Relaxed structures from a DFT study of the CsCl-type RhAl(110) / 8 C atoms per nm² / CsCl-type RhAl(110) junction

They can include metastable forms and reference structures, such as a clean host or a free molecule. Learned potentials proposed many of the starting structures, and made any amorphous part.

The stack (53 Al, 5 C and 53 Rh atoms), relaxed in r2SCAN under constraints:
111
Lattice="7.2959 0 0 2.432 8.5983 0 0 0 35" pbc="T T F"
Rh 3.648 0 6.5
Al 6.08 0.86 6.5
Rh 1.216 1.72 6.5
Al 3.648 2.579 6.5
Rh 6.08 3.439 6.5
Al 1.216 4.299 6.5
Rh 3.648 5.159 6.5
Al 6.08 6.019 6.5
Rh 8.512 6.879 6.5
Al 3.648 7.738 6.5
Rh 0 0 8.606
Al 2.432 0.86 8.606
Rh 4.864 1.72 8.606
Al 7.296 2.579 8.606
Rh 2.432 3.439 8.606
Al 4.864 4.299 8.606
Rh 7.296 5.159 8.606
Al 2.432 6.019 8.606
Rh 4.864 6.879 8.606
Al 7.296 7.738 8.606
Al 6.089 0.857 10.689
Rh 1.212 1.716 10.705
Al 3.642 2.584 10.683
Rh 6.09 3.46 10.705
Al 8.507 4.306 10.704
Rh 3.647 5.164 10.718
Al 6.082 6.021 10.709
Rh 8.513 6.875 10.722
Al 3.652 7.735 10.708
Rh 6.077 8.585 10.709
Rh 4.876 1.736 12.736
Rh 0.012 0.005 12.818
Al 2.431 0.859 12.8
Al 7.294 2.588 12.816
Rh 2.411 3.426 12.792
Al 4.865 4.301 12.807
Al 2.436 6.016 12.835
Rh 4.866 6.863 12.838
Al 7.311 7.745 12.82
Rh 7.302 5.177 12.862
Rh 3.63 0.076 14.822
Al 3.63 2.558 14.846
Al 6.046 0.919 14.898
Rh 1.208 1.733 14.942
Rh 6.055 3.446 14.917
Rh 3.636 5.1 14.93
Al 8.483 4.337 14.989
Al 6.105 6.073 15.002
Rh 8.56 6.974 14.968
Al 3.723 7.718 14.985
C 4.657 3.975 16.605
Rh 7.168 0.01 17.026
Al 2.521 0.804 16.981
Rh 4.907 1.935 17.013
Al 7.364 2.664 17.016
Rh 2.562 3.473 17.033
Al 2.553 6.001 17.019
C 6.04 5.954 16.983
C 8.071 7.225 16.967
C 5.257 4.933 17.54
C 6.847 6.965 17.58
Al 6.112 0.921 19.121
Rh 1.268 1.701 19.078
Rh 6.107 3.469 19.132
Al 1.256 4.294 19.089
Rh 3.7 5.129 19.125
Rh 8.562 6.89 19.123
Al 3.72 7.724 19.08
Rh 6.178 8.547 19.054
Al 3.679 2.533 19.157
Al 6.106 5.977 19.277
Al 2.488 0.84 21.203
Rh 4.909 1.701 21.246
Al 7.342 2.569 21.217
Rh 2.47 3.416 21.237
Rh 7.364 5.148 21.243
Al 2.485 6.008 21.221
Rh 4.904 6.878 21.234
Rh 2.486 8.595 21.219
Al 4.902 4.276 21.266
Al 7.35 7.737 21.253
Rh 1.263 1.703 23.328
Rh 6.131 3.426 23.335
Rh 3.692 5.149 23.334
Rh 8.565 6.866 23.333
Rh 6.124 8.584 23.334
Al 6.131 0.847 23.357
Al 3.692 2.564 23.359
Al 1.267 4.282 23.362
Al 6.129 6.007 23.356
Al 3.692 7.731 23.356
Al 2.479 0.845 25.444
Rh 4.911 1.705 25.444
Al 7.343 2.565 25.444
Rh 2.479 3.425 25.444
Al 4.911 4.285 25.444
Rh 7.343 5.144 25.444
Al 2.479 6.004 25.444
Rh 4.911 6.864 25.444
Al 7.343 7.724 25.444
Rh 2.479 8.584 25.444
Al 6.127 0.845 27.551
Rh 1.263 1.705 27.551
Al 3.695 2.565 27.551
Rh 6.127 3.425 27.551
Al 1.263 4.285 27.551
Rh 3.695 5.144 27.551
Al 6.127 6.004 27.551
Rh 8.559 6.864 27.551
Al 3.695 7.724 27.551
Rh 6.127 8.584 27.551

The stack (53 Al, 5 C and 53 Rh atoms), relaxed in r2SCAN under constraints:
111
Lattice="7.2959 0 0 2.432 8.5983 0 0 0 35" pbc="T T F"
Rh 3.648 0 6.5
Al 6.08 0.86 6.5
Rh 1.216 1.72 6.5
Al 3.648 2.579 6.5
Rh 6.08 3.439 6.5
Al 1.216 4.299 6.5
Rh 3.648 5.159 6.5
Al 6.08 6.019 6.5
Rh 8.512 6.879 6.5
Al 3.648 7.738 6.5
Rh 0 0 8.606
Al 2.432 0.86 8.606
Rh 4.864 1.72 8.606
Al 7.296 2.579 8.606
Rh 2.432 3.439 8.606
Al 4.864 4.299 8.606
Rh 7.296 5.159 8.606
Al 2.432 6.019 8.606
Rh 4.864 6.879 8.606
Al 7.296 7.738 8.606
Rh 3.653 0.007 10.722
Al 6.085 0.867 10.703
Rh 1.222 1.718 10.714
Al 3.652 2.58 10.699
Rh 6.079 3.434 10.706
Al 1.219 4.299 10.695
Rh 3.648 5.164 10.705
Al 6.083 6.027 10.691
Rh 8.515 6.892 10.711
Al 3.653 7.749 10.696
Rh 0.03 0.027 12.817
Rh 4.884 1.747 12.82
Al 7.319 2.592 12.834
Rh 2.443 3.439 12.796
Al 4.868 4.317 12.802
Rh 7.287 5.166 12.768
Al 2.431 6.03 12.801
Rh 4.869 6.903 12.803
Al 7.301 7.764 12.843
Al 2.456 0.879 12.869
Rh 8.58 6.85 14.848
Al 6.101 0.797 14.893
Rh 6.118 3.553 14.899
Al 1.255 4.365 14.912
Rh 3.669 5.176 14.882
Al 6.064 6.068 14.867
Al 3.642 7.706 14.914
Rh 3.743 0.109 14.964
Rh 1.24 1.845 14.962
Al 3.697 2.628 14.978
C 6.976 1.024 16.63
C 6.253 7.117 16.593
C 4.299 8.54 16.635
Rh 2.541 3.619 17.034
Al 4.939 4.518 17.019
Al 2.576 6.198 17.02
Rh 5.093 1.964 17.054
Al 7.417 3.01 17.09
Rh 7.442 5.511 17.059
C 5.549 8.122 17.232
C 0.927 0.846 17.265
Rh 3.748 0.213 19.107
Al 6.185 0.985 19.092
Rh 1.35 1.869 19.094
Al 3.757 2.75 19.087
Al 1.339 4.48 19.139
Rh 3.767 5.338 19.14
Al 6.186 6.249 19.105
Al 3.753 7.89 19.114
Rh 6.187 3.66 19.154
Rh 8.667 7.024 19.179
Rh 0.108 0.175 21.225
Al 2.552 1.03 21.2
Rh 4.979 1.897 21.232
Al 7.41 2.74 21.205
Rh 2.528 3.6 21.242
Al 4.955 4.47 21.239
Al 2.52 6.185 21.227
Rh 4.968 7.045 21.231
Al 7.399 7.911 21.191
Rh 7.38 5.315 21.261
Rh 3.751 0.166 23.319
Al 6.182 1.026 23.336
Rh 1.317 1.879 23.326
Al 3.751 2.743 23.342
Rh 6.18 3.597 23.338
Al 1.314 4.463 23.344
Rh 3.746 5.327 23.33
Al 6.179 6.185 23.344
Rh 8.61 7.05 23.324
Al 3.749 7.906 23.335
Rh 0.099 0.163 25.431
Al 2.531 1.022 25.431
Rh 4.963 1.882 25.431
Al 7.394 2.742 25.431
Rh 2.531 3.602 25.431
Al 4.963 4.462 25.431
Rh 7.394 5.322 25.431
Al 2.531 6.181 25.431
Rh 4.963 7.041 25.431
Al 7.394 7.901 25.431
Rh 3.747 0.163 27.537
Al 6.178 1.022 27.537
Rh 1.315 1.882 27.537
Al 3.747 2.742 27.537
Rh 6.178 3.602 27.537
Al 1.315 4.462 27.537
Rh 3.747 5.322 27.537
Al 6.178 6.181 27.537
Rh 8.61 7.041 27.537
Al 3.747 7.901 27.537

The stack (48 Al, 5 C and 48 Rh atoms), relaxed in r2SCAN under constraints:
101
Lattice="7.2959 0 0 2.432 8.5983 0 0 0 35" pbc="T T F"
Rh 3.648 0 6.5
Al 6.08 0.86 6.5
Rh 1.216 1.72 6.5
Al 3.648 2.579 6.5
Rh 6.08 3.439 6.5
Al 1.216 4.299 6.5
Rh 3.648 5.159 6.5
Al 6.08 6.019 6.5
Rh 8.512 6.879 6.5
Al 3.648 7.738 6.5
Rh 0 0 8.606
Al 2.432 0.86 8.606
Rh 4.864 1.72 8.606
Al 7.296 2.579 8.606
Rh 2.432 3.439 8.606
Al 4.864 4.299 8.606
Rh 7.296 5.159 8.606
Al 2.432 6.019 8.606
Rh 4.864 6.879 8.606
Al 7.296 7.738 8.606
Rh 3.648 0 10.717
Al 6.075 0.861 10.691
Rh 1.219 1.722 10.715
Al 3.649 2.577 10.694
Rh 6.075 3.442 10.72
Al 1.216 4.299 10.7
Rh 3.653 5.156 10.72
Al 6.079 6.021 10.695
Rh 8.509 6.876 10.715
Al 3.653 7.737 10.691
Rh 0 0 12.794
Al 2.429 0.864 12.83
Rh 4.852 1.71 12.819
Al 7.287 2.573 12.793
Rh 2.442 3.435 12.821
Al 4.864 4.299 12.848
Rh 7.286 5.163 12.821
Al 2.441 6.025 12.793
Rh 4.876 6.888 12.819
Al 7.299 7.734 12.83
Al 1.216 4.299 14.812
Al 6.079 0.824 14.889
Rh 1.197 1.736 14.935
Rh 6.104 3.419 14.932
Rh 3.624 5.179 14.932
Rh 8.531 6.862 14.935
Al 3.649 7.774 14.889
Rh 3.648 0 14.964
Al 3.649 2.596 14.979
Al 6.079 6.002 14.978
C 7.763 3.219 16.5
C 1.964 5.379 16.5
Rh 0 0 17.031
Al 2.464 0.923 17.03
Rh 5.049 1.745 17.016
Al 4.864 4.299 17.024
Rh 4.679 6.852 17.016
Al 7.264 7.675 17.03
C 1.216 4.299 17.06
C 7.112 2.292 17.435
C 2.617 6.306 17.434
Al 3.6 2.615 19.045
Al 1.216 4.298 19.042
Al 6.128 5.983 19.045
Rh 3.648 -0.001 19.103
Rh 1.156 1.689 19.095
Rh 6.054 3.378 19.11
Rh 3.674 5.219 19.11
Rh 8.571 6.908 19.095
Al 6.054 0.822 19.194
Al 3.673 7.775 19.194
Al 2.427 0.869 21.24
Rh 4.838 1.703 21.239
Al 7.287 2.579 21.242
Rh 2.427 3.443 21.179
Al 4.864 4.299 21.224
Rh 7.301 5.154 21.179
Al 2.441 6.018 21.241
Rh 4.89 6.894 21.239
Al 7.301 7.728 21.24
Rh 0 -0.001 21.275
Rh 3.648 -0.001 23.329
Al 6.08 0.859 23.329
Rh 1.216 1.719 23.329
Al 3.648 2.579 23.329
Rh 6.08 3.439 23.329
Al 1.216 4.299 23.329
Rh 3.648 5.158 23.329
Al 6.08 6.018 23.329
Rh 8.512 6.878 23.329
Al 3.648 7.738 23.329
Rh 0 -0.001 25.436
Al 2.432 0.859 25.436
Rh 4.864 1.719 25.436
Al 7.296 2.579 25.436
Rh 2.432 3.439 25.436
Al 4.864 4.299 25.436
Rh 7.296 5.158 25.436
Al 2.432 6.018 25.436
Rh 4.864 6.878 25.436
Al 7.296 7.738 25.436

The stack (54 Al, 5 C and 54 Rh atoms), relaxed in r2SCAN under constraints:
113
Lattice="7.2959 0 0 2.432 8.5983 0 0 0 35" pbc="T T F"
Rh 3.648 0 6.5
Al 6.08 0.86 6.5
Rh 1.216 1.72 6.5
Al 3.648 2.579 6.5
Rh 6.08 3.439 6.5
Al 1.216 4.299 6.5
Rh 3.648 5.159 6.5
Al 6.08 6.019 6.5
Rh 8.512 6.879 6.5
Al 3.648 7.738 6.5
Rh 0 0 8.606
Al 2.432 0.86 8.606
Rh 4.864 1.72 8.606
Al 7.296 2.579 8.606
Rh 2.432 3.439 8.606
Al 4.864 4.299 8.606
Rh 7.296 5.159 8.606
Al 2.432 6.019 8.606
Rh 4.864 6.879 8.606
Al 7.296 7.738 8.606
Rh 3.645 0.006 10.711
Al 6.076 0.866 10.705
Rh 1.219 1.727 10.714
Al 3.646 2.575 10.712
Rh 6.073 3.431 10.715
Al 1.214 4.285 10.704
Rh 3.646 5.144 10.704
Al 6.081 6.005 10.695
Rh 8.508 6.873 10.702
Al 3.637 7.745 10.683
Rh 0.011 0.026 12.78
Al 2.417 0.855 12.84
Rh 4.861 1.733 12.844
Rh 2.421 3.409 12.845
Rh 7.284 5.121 12.8
Al 2.449 5.973 12.77
Rh 4.837 6.862 12.762
Al 7.274 7.751 12.777
Al 7.28 2.567 12.858
Al 4.854 4.272 12.851
Rh 8.574 6.895 14.676
Al 5.985 6.086 14.809
Rh 3.606 5.088 14.943
Al 3.614 7.709 14.921
Rh 6.018 8.576 14.859
Al 6.019 0.802 14.977
Rh 1.153 1.665 14.997
Al 3.62 2.512 15.04
Rh 6.065 3.422 15.016
Al 1.265 4.17 15.025
C 7.898 5.786 16.181
C 6.782 4.903 16.322
Rh 4.598 6.817 17.008
Al 2.35 0.621 17.089
Rh 4.796 1.465 17.134
Rh 9.428 8.245 17.065
Al 7.192 2.3 17.195
C 7.961 6.773 17.224
Rh 2.347 3.081 17.259
Al 4.707 3.937 17.334
Al 2.463 5.593 17.273
C 6.07 5.41 17.448
C 6.709 6.614 17.959
Rh 5.929 8.075 19.243
Al 5.904 0.403 19.273
Rh 1.056 1.227 19.319
Al 3.493 2.078 19.325
Al 8.313 3.807 19.34
Al 3.482 7.27 19.304
Rh 5.913 2.891 19.442
Rh 8.357 6.42 19.43
Rh 3.402 4.651 19.464
Al 5.831 5.394 19.495
Al 2.234 0.322 21.441
Rh 4.637 1.153 21.48
Al 7.101 2.028 21.481
Rh 2.214 2.877 21.506
Al 4.648 3.737 21.502
Rh 7.101 4.617 21.506
Al 2.218 5.494 21.507
Rh 4.66 6.352 21.484
Al 7.09 7.216 21.484
Rh 9.545 8.085 21.47
Al 5.87 0.313 23.591
Rh 1.002 1.165 23.592
Al 3.434 2.022 23.596
Rh 5.865 2.887 23.587
Al 8.305 3.743 23.606
Rh 3.437 4.613 23.59
Al 5.869 5.472 23.6
Rh 8.304 6.335 23.588
Al 3.435 7.199 23.597
Rh 5.866 8.043 23.586
Al 2.217 0.306 25.692
Rh 4.649 1.166 25.692
Al 7.081 2.026 25.692
Rh 2.217 2.886 25.692
Al 4.649 3.745 25.692
Rh 7.081 4.605 25.692
Al 2.217 5.465 25.692
Rh 4.649 6.325 25.692
Al 7.081 7.185 25.692
Rh 9.513 8.044 25.692
Al 5.865 0.306 27.798
Rh 1.001 1.166 27.798
Al 3.433 2.026 27.798
Rh 5.865 2.886 27.798
Al 8.297 3.745 27.798
Rh 3.433 4.605 27.798
Al 5.865 5.465 27.798
Rh 8.297 6.325 27.798
Al 3.433 7.185 27.798
Rh 5.865 8.044 27.798

One of the parted halves (25 Al and 25 Rh atoms), relaxed in r2SCAN with the first 20 atoms held:
50
Lattice="7.2959 0 0 2.432 8.5983 0 0 0 35" pbc="T T F"
Rh 3.648 0 6.5
Al 6.08 0.86 6.5
Rh 1.216 1.72 6.5
Al 3.648 2.579 6.5
Rh 6.08 3.439 6.5
Al 1.216 4.299 6.5
Rh 3.648 5.159 6.5
Al 6.08 6.019 6.5
Rh 8.512 6.879 6.5
Al 3.648 7.738 6.5
Rh 0 0 8.606
Al 2.432 0.86 8.606
Rh 4.864 1.72 8.606
Al 7.296 2.579 8.606
Rh 2.432 3.439 8.606
Al 4.864 4.299 8.606
Rh 7.296 5.159 8.606
Al 2.432 6.019 8.606
Rh 4.864 6.879 8.606
Al 7.296 7.738 8.606
Rh 3.648 -0.001 10.7
Al 6.08 0.86 10.707
Rh 1.216 1.72 10.699
Al 3.647 2.579 10.707
Rh 6.079 3.44 10.7
Al 1.215 4.299 10.707
Rh 3.647 5.159 10.7
Al 6.079 6.018 10.707
Rh 8.511 6.878 10.7
Al 3.648 7.738 10.707
Rh 0 0 12.771
Al 2.432 0.859 12.838
Rh 4.863 1.719 12.77
Al 7.295 2.579 12.838
Rh 2.431 3.439 12.77
Al 4.863 4.298 12.838
Rh 7.295 5.158 12.77
Al 2.431 6.018 12.838
Rh 4.863 6.878 12.771
Al 7.296 7.738 12.838
Rh 3.647 -0.001 14.825
Rh 1.216 1.719 14.825
Rh 6.079 3.438 14.825
Rh 3.647 5.158 14.825
Rh 8.513 6.878 14.825
Al 6.08 0.859 14.987
Al 3.647 2.579 14.988
Al 1.215 4.298 14.988
Al 6.079 6.018 14.987
Al 3.648 7.738 14.989

One of the parted halves (29 Al, 5 C and 29 Rh atoms), relaxed in r2SCAN with the first 20 atoms held:
63
Lattice="7.2959 0 0 2.432 8.5983 0 0 0 35" pbc="T T F"
Al 2.229 0.614 25.574
Rh 4.661 1.474 25.574
Al 7.093 2.334 25.574
Rh 2.229 3.194 25.574
Al 4.661 4.053 25.574
Rh 7.093 4.913 25.574
Al 2.229 5.773 25.574
Rh 4.661 6.633 25.574
Al 7.093 7.493 25.574
Rh 9.525 8.353 25.574
Al 5.877 0.614 27.68
Rh 1.013 1.474 27.68
Al 3.445 2.334 27.68
Rh 5.877 3.194 27.68
Al 8.309 4.053 27.68
Rh 3.445 4.913 27.68
Al 5.877 5.773 27.68
Rh 8.309 6.633 27.68
Al 3.445 7.493 27.68
Rh 5.877 8.353 27.68
C 9.507 8.505 15.945
C 3.433 7.964 16.069
C 4.626 8.573 16.203
C 6.006 0.507 16.267
C 2.761 1.191 16.401
Rh 4.555 1.526 17.146
Al 4.709 4.099 17.111
Al 2.239 5.601 17.141
Rh 4.627 6.676 17.143
Al 7.097 2.37 17.151
Rh 2.259 2.983 17.214
Al 7.135 7.46 17.16
Rh 7.134 4.929 17.26
Al 5.884 0.594 19.212
Al 5.89 5.763 19.242
Al 3.427 7.535 19.175
Al 3.407 2.316 19.299
Rh 5.851 3.171 19.284
Al 8.305 4.031 19.252
Rh 3.444 4.908 19.267
Rh 8.347 6.646 19.289
Rh 5.879 8.33 19.29
Rh 0.96 1.47 19.356
Al 7.082 7.49 21.339
Al 2.223 0.608 21.359
Rh 4.658 1.47 21.379
Al 7.094 2.328 21.367
Rh 2.243 3.219 21.397
Al 4.661 4.051 21.367
Rh 7.086 4.899 21.373
Al 2.229 5.777 21.365
Rh 4.651 6.624 21.357
Rh 9.515 8.344 21.388
Al 5.876 0.609 23.48
Rh 1.014 1.474 23.47
Al 3.446 2.332 23.484
Rh 5.875 3.189 23.476
Al 8.307 4.055 23.486
Rh 3.449 4.92 23.481
Al 5.873 5.773 23.474
Rh 8.302 6.629 23.467
Al 3.443 7.492 23.476
Rh 5.874 8.348 23.464

One of the parted halves (29 Al, 5 C and 29 Rh atoms), relaxed in r2SCAN with the first 20 atoms held:
63
Lattice="7.2959 0 0 2.432 8.5983 0 0 0 35" pbc="T T F"
Rh 3.648 0 6.5
Al 6.08 0.86 6.5
Rh 1.216 1.72 6.5
Al 3.648 2.579 6.5
Rh 6.08 3.439 6.5
Al 1.216 4.299 6.5
Rh 3.648 5.159 6.5
Al 6.08 6.019 6.5
Rh 8.512 6.879 6.5
Al 3.648 7.738 6.5
Rh 0 0 8.606
Al 2.432 0.86 8.606
Rh 4.864 1.72 8.606
Al 7.296 2.579 8.606
Rh 2.432 3.439 8.606
Al 4.864 4.299 8.606
Rh 7.296 5.159 8.606
Al 2.432 6.019 8.606
Rh 4.864 6.879 8.606
Al 7.296 7.738 8.606
Al 6.081 0.855 10.7
Rh 1.219 1.721 10.711
Al 3.651 2.578 10.697
Rh 6.08 3.436 10.704
Al 8.511 4.302 10.694
Rh 3.653 5.167 10.699
Al 6.077 6.02 10.707
Rh 8.506 6.876 10.713
Al 3.647 7.739 10.704
Rh 6.078 8.594 10.716
Al 2.429 0.856 12.821
Rh 4.864 1.718 12.802
Al 7.299 2.575 12.813
Rh 2.448 3.466 12.783
Al 4.867 4.299 12.813
Rh 7.291 5.147 12.807
Al 2.435 6.025 12.816
Rh 4.857 6.872 12.823
Al 7.288 7.737 12.841
Rh 9.721 8.591 12.793
Rh 1.167 1.718 14.824
Al 3.614 2.564 14.881
Rh 6.058 3.42 14.896
Al 1.216 4.28 14.929
Rh 3.651 5.157 14.914
Al 6.096 6.012 14.938
Rh 8.554 6.895 14.892
Rh 6.086 8.579 14.89
Al 6.092 0.843 14.968
Al 3.633 7.784 15.007
Rh 7.341 5.179 16.92
Rh 4.765 1.777 17.033
Al 7.308 2.619 17.031
Rh 2.469 3.234 16.966
Al 2.447 5.85 17.04
Rh 4.836 6.926 17.039
Al 7.342 7.712 17.02
Al 4.917 4.349 17.07
C 2.975 1.442 17.78
C 6.222 0.766 17.911
C 2.41 0.225 17.979
C 3.647 8.219 18.111
C 7.291 0.167 18.234

One of the parted halves (25 Al and 25 Rh atoms), relaxed in r2SCAN with the first 20 atoms held:
50
Lattice="7.2959 0 0 2.432 8.5983 0 0 0 35" pbc="T T F"
Al 2.229 0.614 25.574
Rh 4.661 1.474 25.574
Al 7.093 2.334 25.574
Rh 2.229 3.194 25.574
Al 4.661 4.053 25.574
Rh 7.093 4.913 25.574
Al 2.229 5.773 25.574
Rh 4.661 6.633 25.574
Al 7.093 7.493 25.574
Rh 9.525 8.353 25.574
Al 5.877 0.614 27.68
Rh 1.013 1.474 27.68
Al 3.445 2.334 27.68
Rh 5.877 3.194 27.68
Al 8.309 4.053 27.68
Rh 3.445 4.913 27.68
Al 5.877 5.773 27.68
Rh 8.309 6.633 27.68
Al 3.445 7.493 27.68
Rh 5.877 8.353 27.68
Al 5.877 0.614 19.193
Al 3.446 2.333 19.194
Al 8.31 4.053 19.194
Al 5.878 5.772 19.192
Al 3.446 7.493 19.192
Rh 1.014 1.475 19.354
Rh 5.877 3.193 19.353
Rh 3.446 4.913 19.355
Rh 8.309 6.632 19.354
Rh 5.878 8.352 19.356
Al 2.23 0.613 21.342
Al 7.093 2.333 21.341
Al 4.662 4.053 21.341
Al 2.229 5.773 21.342
Al 7.094 7.492 21.342
Rh 4.663 1.473 21.409
Rh 2.23 3.193 21.409
Rh 7.093 4.912 21.409
Rh 4.662 6.632 21.409
Rh 9.526 8.353 21.41
Al 5.877 0.613 23.473
Rh 1.013 1.473 23.479
Al 3.445 2.333 23.473
Rh 5.877 3.193 23.479
Al 8.309 4.053 23.473
Rh 3.445 4.913 23.48
Al 5.877 5.773 23.472
Rh 8.309 6.633 23.48
Al 3.446 7.492 23.472
Rh 5.878 8.352 23.48

One of the parted halves (29 Al, 3 C and 29 Rh atoms), relaxed in r2SCAN with the first 20 atoms held:
61
Lattice="7.2959 0 0 2.432 8.5983 0 0 0 35" pbc="T T F"
Rh 3.648 0 6.5
Al 6.08 0.86 6.5
Rh 1.216 1.72 6.5
Al 3.648 2.579 6.5
Rh 6.08 3.439 6.5
Al 1.216 4.299 6.5
Rh 3.648 5.159 6.5
Al 6.08 6.019 6.5
Rh 8.512 6.879 6.5
Al 3.648 7.738 6.5
Rh 0 0 8.606
Al 2.432 0.86 8.606
Rh 4.864 1.72 8.606
Al 7.296 2.579 8.606
Rh 2.432 3.439 8.606
Al 4.864 4.299 8.606
Rh 7.296 5.159 8.606
Al 2.432 6.019 8.606
Rh 4.864 6.879 8.606
Al 7.296 7.738 8.606
Al 6.083 0.855 10.71
Rh 1.219 1.717 10.707
Al 3.652 2.577 10.699
Rh 6.08 3.432 10.695
Al 1.217 4.299 10.695
Rh 3.65 5.168 10.694
Al 6.075 6.023 10.705
Rh 8.508 6.88 10.708
Al 3.647 7.742 10.706
Rh 6.08 8.597 10.71
Al 2.436 0.858 12.84
Rh 4.864 1.717 12.797
Al 7.305 2.57 12.82
Rh 2.447 3.455 12.775
Al 4.86 4.303 12.8
Rh 7.289 5.145 12.779
Al 2.431 6.027 12.82
Rh 4.859 6.889 12.808
Rh 2.432 8.59 12.801
Al 7.284 7.746 12.851
Rh 6.047 3.435 14.847
Rh 3.66 0.005 14.93
Rh 1.181 1.721 14.855
Al 3.623 2.551 14.935
Al 1.227 4.298 14.911
Rh 3.668 5.181 14.862
Al 6.103 6.024 14.899
Rh 8.544 6.89 14.876
Al 6.116 0.828 14.972
Al 3.647 7.803 15.077
Rh 2.463 3.446 16.88
Rh 7.291 5.167 16.882
Rh 5.016 1.742 16.987
Al 7.332 2.602 16.966
Al 4.881 4.292 17.048
Rh 4.843 6.79 17.03
Al 2.39 5.908 17.063
Al 7.214 7.692 17.082
C 6.118 0.49 18.025
C 3.369 7.584 17.996
C 9.618 8.347 18.169

One of the parted halves (25 Al, 2 C and 25 Rh atoms), relaxed in r2SCAN with the first 20 atoms held:
52
Lattice="7.2959 0 0 2.432 8.5983 0 0 0 35" pbc="T T F"
Al 2.229 0.614 25.574
Rh 4.661 1.474 25.574
Al 7.093 2.334 25.574
Rh 2.229 3.194 25.574
Al 4.661 4.053 25.574
Rh 7.093 4.913 25.574
Al 2.229 5.773 25.574
Rh 4.661 6.633 25.574
Al 7.093 7.493 25.574
Rh 9.525 8.353 25.574
Al 5.877 0.614 27.68
Rh 1.013 1.474 27.68
Al 3.445 2.334 27.68
Rh 5.877 3.194 27.68
Al 8.309 4.053 27.68
Rh 3.445 4.913 27.68
Al 5.877 5.773 27.68
Rh 8.309 6.633 27.68
Al 3.445 7.493 27.68
Rh 5.877 8.353 27.68
C 6.718 6.959 17.734
C 7.469 8.027 17.735
Al 5.961 0.723 18.899
Al 5.793 5.664 18.898
Al 3.468 2.329 19.22
Al 8.287 4.058 19.22
Al 3.445 7.492 19.215
Rh 1.039 1.475 19.363
Rh 5.877 3.194 19.366
Rh 3.42 4.911 19.363
Rh 8.278 6.659 19.352
Rh 5.908 8.325 19.352
Al 7.092 2.335 21.346
Al 4.662 4.051 21.346
Al 2.221 0.616 21.37
Rh 4.661 1.462 21.401
Rh 2.229 3.193 21.417
Rh 7.094 4.925 21.401
Al 2.237 5.771 21.37
Rh 4.667 6.626 21.389
Al 7.093 7.492 21.363
Rh 9.519 8.359 21.388
Al 3.445 7.493 23.447
Al 5.88 0.617 23.464
Rh 1.013 1.473 23.488
Al 3.453 2.329 23.462
Rh 5.877 3.193 23.484
Al 8.302 4.058 23.462
Rh 3.445 4.914 23.488
Al 5.874 5.77 23.465
Rh 8.309 6.64 23.49
Rh 5.878 8.346 23.49
